Relaxed point defects in RbTeTaO6 (P4122)

Each is one defect in a periodic cell, named by the atoms that it adds and removes. Nearby atoms may have rearranged, and its site needn't be the most stable one. Unless it was free, the lattice is the bulk crystal's, which may come from another functional.

One O vacancy (O47Rb8Ta8Te8), relaxed in HSE06:
71
Lattice="7.2632 7.2632 0 0 14.5264 0 7.2632 7.2632 10.2773" pbc="T T T"
Ta 3.656 9.075 0.011
O 1.747 9.002 0.71
O 6.832 10.535 1.205
O 4.001 14.925 1.24
O 6.764 14.888 1.174
O 6.73 17.649 1.159
Rb 1.784 5.554 1.29
O 6.856 7.592 1.315
O 4.053 7.657 1.338
O 4.038 10.433 1.313
Rb 1.783 12.6 1.293
O 3.931 17.608 1.257
O 5.397 5.441 1.858
O 5.413 12.769 1.86
Te 5.46 7.235 2.539
Ta 5.47 10.865 2.544
Te 5.371 14.516 2.523
Ta 5.34 18.146 2.526
O 5.54 9.028 3.223
O 5.439 16.276 3.172
O 4.011 4.049 3.826
O 4.148 6.847 3.839
O 6.877 11.443 3.812
O 4.033 14.15 3.8
O 6.849 14.191 3.78
O 6.81 18.565 3.803
O 6.883 21.313 3.791
O 4.116 11.355 3.882
Rb 9.196 16.312 3.87
Rb 8.974 9.011 4.026
O 9.035 12.858 4.436
O 9.037 19.951 4.419
Ta 3.628 12.7 5.125
Ta 10.887 12.692 5.144
Te 7.255 12.791 5.072
Te 7.255 19.909 5.065
O 5.492 12.873 5.761
O 5.492 19.945 5.768
Rb 5.516 16.342 6.203
O 7.636 11.411 6.297
O 7.679 18.57 6.325
O 7.643 21.381 6.254
O 10.414 11.349 6.424
O 7.655 14.191 6.372
O 10.476 18.615 6.444
Rb 5.481 9.026 6.528
O 10.445 14.125 6.451
O 10.379 21.382 6.488
O 8.979 9.038 6.978
O 9.031 16.291 7.019
Te 8.938 21.775 7.647
Ta 8.957 10.894 7.657
Te 9.072 14.528 7.682
Ta 9.091 18.158 7.689
O 8.974 12.765 8.334
O 8.933 19.998 8.33
O 7.423 7.626 8.703
O 7.459 10.49 8.822
Rb 12.722 12.776 8.969
O 7.634 14.899 8.968
O 10.392 14.926 8.974
O 7.654 17.657 8.992
O 10.419 17.7 9.005
Rb 12.728 19.902 8.989
O 10.216 10.395 9.069
O 10.138 22.211 9.086
O 12.748 23.532 9.441
O 12.758 16.269 9.692
Ta 11.039 23.578 10.136
Te 7.329 9.104 10.216
Te 7.293 16.314 10.248
